Relaxed structures: K3BaSe2Br

In K3BaSe2Br, every Br atom was replaced by Cl or I. Each began in the structure of K3BaSe2Br, and the atoms and the lattice relaxed within its symmetry.

K3BaSe2Br (P4/mmm), relaxed in rev-vdW-DF2 (CP2K):
{"group": "P4/mmm", "cell": {"a": 6.622, "c": 6.545}, "sites": [["Ba", "1b", 0, 0, 0.5], ["Br", "1a", 0, 0, 0], ["K", "1d", 0.5, 0.5, 0.5], ["K", "2f", 0, 0.5, 0], ["Se", "2e", 0, 0.5, 0.5]]}

K3BaSe2Cl (P4/mmm), relaxed in rev-vdW-DF2 (CP2K):
{"group": "P4/mmm", "cell": {"a": 6.574, "c": 6.415}, "sites": [["Ba", "1b", 0, 0, 0.5], ["Cl", "1a", 0, 0, 0], ["K", "1d", 0.5, 0.5, 0.5], ["K", "2f", 0, 0.5, 0], ["Se", "2e", 0, 0.5, 0.5]]}

K3BaSe2I (P4/mmm), relaxed in rev-vdW-DF2 (CP2K):
{"group": "P4/mmm", "cell": {"a": 6.714, "c": 6.765}, "sites": [["Ba", "1b", 0, 0, 0.5], ["I", "1a", 0, 0, 0], ["K", "1d", 0.5, 0.5, 0.5], ["K", "2f", 0, 0.5, 0], ["Se", "2e", 0, 0.5, 0.5]]}

K3BaSe2I (P4/mmm), held on the lattice of K3BaSe2Br, relaxed in PBEsol (VASP):
{"group": "P4/mmm", "cell": {"a": 6.523, "c": 6.449}, "sites": [["Ba", "1b", 0, 0, 0.5], ["I", "1a", 0, 0, 0], ["K", "1d", 0.5, 0.5, 0.5], ["K", "2f", 0, 0.5, 0], ["Se", "2e", 0, 0.5, 0.5]]}

K3BaSe2I (P4/mmm), held on the lattice of K3BaSe2Br, relaxed in rev-vdW-DF2 (CP2K):
{"group": "P4/mmm", "cell": {"a": 6.622, "c": 6.545}, "sites": [["Ba", "1b", 0, 0, 0.5], ["I", "1a", 0, 0, 0], ["K", "1d", 0.5, 0.5, 0.5], ["K", "2f", 0, 0.5, 0], ["Se", "2e", 0, 0.5, 0.5]]}
